Relaxed structures from a DFT study of gaseous Et2S2; name: diethyl disulfide

They can include metastable forms and fragments. An ion may have rearranged or come apart. Learned potentials proposed many of the starting structures.

The neutral form of the molecule with SMILES CCSSCC (4 C, 10 H and 2 S atoms, singlet), relaxed in ωB97X-D3(BJ):
16
pbc="F F F"
C 2.816 -0.012 -0.279
C 1.591 -0.907 -0.389
S 0.513 -0.865 1.068
S -0.222 1.024 1.029
C -1.656 0.876 -0.069
C -2.784 0.025 0.496
H 3.436 -0.301 0.583
H 2.514 1.038 -0.147
H 3.431 -0.081 -1.191
H 0.988 -0.664 -1.277
H 1.875 -1.969 -0.475
H -1.979 1.919 -0.224
H -1.312 0.499 -1.044
H -3.153 0.443 1.445
H -2.433 -1 0.687
H -3.625 -0.027 -0.214

The cation of the molecule with SMILES CCSSCC (4 C, 10 H and 2 S atoms, charge +1, doublet), relaxed in ωB97X-D3(BJ):
16
pbc="F F F"
C -2.889 -0.308 -0.536
C -2.11 0.298 0.625
S -0.448 0.858 0.165
S 0.449 -0.858 -0.175
C 2.113 -0.299 -0.626
C 2.886 0.309 0.538
H -2.967 0.393 -1.38
H -2.431 -1.243 -0.89
H -3.907 -0.541 -0.189
H -1.996 -0.387 1.479
H -2.572 1.227 0.997
H 2.577 -1.228 -0.994
H 2.004 0.385 -1.482
H 3.906 0.542 0.197
H 2.426 1.245 0.888
H 2.96 -0.391 1.383

The anion of the molecule with SMILES CCSSCC (4 C, 10 H and 2 S atoms, charge -1, doublet), relaxed in ωB97X-D3(BJ):
16
pbc="F F F"
C 2.889 -0.074 -0.194
C 1.613 -0.861 -0.483
S 0.624 -1.205 0.99
S -0.353 1.347 0.942
C -1.702 0.819 -0.139
C -2.831 0.101 0.596
H 3.535 -0.627 0.509
H 2.628 0.89 0.27
H 3.466 0.125 -1.118
H 0.994 -0.298 -1.203
H 1.865 -1.825 -0.962
H -2.098 1.711 -0.658
H -1.293 0.152 -0.918
H -3.27 0.756 1.368
H -2.431 -0.795 1.097
H -3.636 -0.214 -0.096

The neutral form of the molecule with SMILES CCS[S] (2 C, 5 H and 2 S atoms, doublet), relaxed in ωB97X-D3(BJ):
9
pbc="F F F"
C -0.681 -0.698 -0.16
C -0.146 0.648 0.302
S 1.313 1.183 -0.633
S 2.703 -0.1 -0.2
H -1.551 -0.982 0.436
H 0.084 -1.468 -0.044
H -0.978 -0.661 -1.211
H 0.135 0.63 1.356
H -0.878 1.447 0.154

The cation of the molecule with SMILES CCS[S] (2 C, 5 H and 2 S atoms, charge +1, singlet), relaxed in ωB97X-D3(BJ):
9
pbc="F F F"
C -0.587 -0.726 -0.096
C -0.172 0.651 0.366
S 1.49 1.181 -0.058
S 2.373 -0.13 -1.013
H -1.611 -0.902 0.235
H 0.048 -1.503 0.334
H -0.561 -0.81 -1.184
H -0.19 0.778 1.458
H -0.791 1.462 -0.042

The anion of the molecule with SMILES CCS[S] (2 C, 5 H and 2 S atoms, charge -1, singlet), relaxed in ωB97X-D3(BJ):
9
pbc="F F F"
C -0.87 -0.385 0.254
C 0.127 0.726 -0.048
S 1.371 0.259 -1.277
S 2.432 -1.222 -0.322
H -0.319 -1.281 0.546
H -1.554 -0.104 1.066
H -1.46 -0.622 -0.636
H -0.381 1.612 -0.448
H 0.655 1.017 0.866

The neutral form of the molecule with SMILES [CH2]SSCC (3 C, 7 H and 2 S atoms, doublet), relaxed in ωB97X-D3(BJ):
12
pbc="F F F"
C -2.576 -0.064 -0.309
S -1.512 1.256 -0.14
S -0.31 0.693 1.403
C 0.848 -0.437 0.584
C 1.777 0.247 -0.405
H -3.186 -0.095 -1.202
H -2.748 -0.738 0.518
H 1.407 -0.884 1.412
H 0.267 -1.232 0.111
H 2.372 1.018 0.091
H 2.456 -0.482 -0.856
H 1.204 0.719 -1.206

The cation of the molecule with SMILES [CH2]SSCC (3 C, 7 H and 2 S atoms, charge +1, singlet), relaxed in ωB97X-D3(BJ):
12
pbc="F F F"
C 2.158 0.284 0.537
S 1.422 1.8 -0.059
S 0.445 0.406 1.048
C -0.471 -0.609 -0.141
C -1.832 0.021 -0.405
H 2.353 -0.494 -0.194
H 2.862 0.37 1.358
H -0.55 -1.587 0.344
H 0.142 -0.688 -1.04
H -2.39 -0.633 -1.075
H -2.41 0.134 0.514
H -1.729 0.995 -0.888

The anion of the molecule with SMILES [CH2]SSCC (3 C, 7 H and 2 S atoms, charge -1, singlet), relaxed in ωB97X-D3(BJ):
12
pbc="F F F"
C -2.285 -0.036 -0.368
S -1.834 1.354 0.359
S 0.149 0.965 1.774
C 0.763 -0.338 0.706
C 1.529 0.176 -0.51
H -1.828 -0.357 -1.304
H -2.91 -0.771 0.139
H 1.381 -1.024 1.294
H -0.114 -0.909 0.36
H 2.415 0.738 -0.201
H 1.845 -0.647 -1.166
H 0.887 0.85 -1.082

The neutral form of the molecule with SMILES C[CH]SSCC (4 C, 9 H and 2 S atoms, doublet), relaxed in ωB97X-D3(BJ):
15
pbc="F F F"
C 0.652 -1.456 1.579
C 0.055 -1.849 0.27
S 0.709 -1.445 -1.271
S 1.481 0.433 -1.093
C 0.035 1.483 -1.392
C -0.989 1.475 -0.266
H 1.037 -0.426 1.547
H 1.501 -2.112 1.854
H -0.095 -1.527 2.385
H -0.678 -2.661 0.207
H -0.412 1.181 -2.351
H 0.466 2.488 -1.533
H -1.827 2.152 -0.501
H -1.397 0.464 -0.118
H -0.536 1.802 0.683

The cation of the molecule with SMILES C[CH]SSCC (4 C, 9 H and 2 S atoms, charge +1, singlet), relaxed in ωB97X-D3(BJ):
15
pbc="F F F"
C 0.506 -2.337 1.629
C 0.428 -2.264 0.155
S 0.392 -0.922 -0.744
S 0.51 0.612 0.565
C 0.263 1.973 -0.62
C -1.148 2.066 -1.179
H -0.266 -1.692 2.085
H 1.482 -1.938 1.965
H 0.397 -3.368 1.988
H 0.401 -3.175 -0.459
H 1.039 1.899 -1.396
H 0.517 2.846 0.002
H -1.227 2.961 -1.814
H -1.399 1.194 -1.804
H -1.893 2.145 -0.374

The anion of the molecule with SMILES C[CH]SSCC (4 C, 9 H and 2 S atoms, charge -1, singlet), relaxed in ωB97X-D3(BJ):
15
pbc="F F F"
C 2.013 -1.706 -0.096
C 0.845 -1.301 0.772
S 0.88 -0.055 1.816
S 0.484 2.109 0.538
C -0.669 1.296 -0.574
C -2.096 1.213 -0.034
H 2.067 -2.805 -0.224
H 2.96 -1.361 0.351
H 1.955 -1.264 -1.111
H -0.121 -1.77 0.526
H -0.294 0.266 -0.749
H -0.655 1.805 -1.554
H -2.767 0.668 -0.727
H -2.092 0.686 0.933
H -2.511 2.22 0.136

The neutral form of the molecule with SMILES [CH2]CSSCC (4 C, 9 H and 2 S atoms, doublet), relaxed in ωB97X-D3(BJ):
15
pbc="F F F"
C 1.503 -0.872 1.403
C 0.736 -2.041 0.929
S -0.282 -1.687 -0.566
S -1.662 -0.378 0.127
C -0.903 1.24 -0.174
C -0.734 1.578 -1.648
H 2.393 -0.541 0.86
H 1.095 -0.218 2.179
H 0.058 -2.44 1.696
H 1.392 -2.857 0.582
H -1.588 1.947 0.324
H 0.056 1.276 0.363
H -1.706 1.578 -2.165
H -0.276 2.573 -1.767
H -0.083 0.841 -2.141

The cation of the molecule with SMILES [CH2]CSSCC (4 C, 9 H and 2 S atoms, charge +1, singlet), relaxed in ωB97X-D3(BJ):
15
pbc="F F F"
C 3.089 0.803 -0.44
C 1.975 -0.049 0.032
S 0.588 -0.172 -0.792
S -0.491 -1.612 0.146
C -2.154 -0.947 -0.174
C -2.486 0.313 0.607
H 3.376 1.491 0.374
H 2.848 1.37 -1.349
H 3.969 0.16 -0.626
H 2.095 -0.639 0.951
H -2.277 -0.833 -1.262
H -2.786 -1.799 0.127
H -3.531 0.597 0.415
H -1.851 1.16 0.302
H -2.364 0.157 1.689

The anion of the molecule with SMILES [CH2]CSSCC (4 C, 9 H and 2 S atoms, charge -1, singlet), relaxed in ωB97X-D3(BJ):
15
pbc="F F F"
C 1.402 -1.638 1.733
C 2.186 -1.195 0.748
S 0.535 -0.317 -2.547
S -0.921 -0.89 -1.213
C -1.141 0.583 -0.186
C -1.711 1.777 -0.943
H 1.786 -1.834 2.743
H 0.337 -1.819 1.549
H 1.795 -0.997 -0.261
H 3.255 -1.011 0.92
H -1.811 0.279 0.64
H -0.162 0.839 0.254
H -2.728 1.559 -1.308
H -1.749 2.682 -0.309
H -1.073 1.982 -1.818
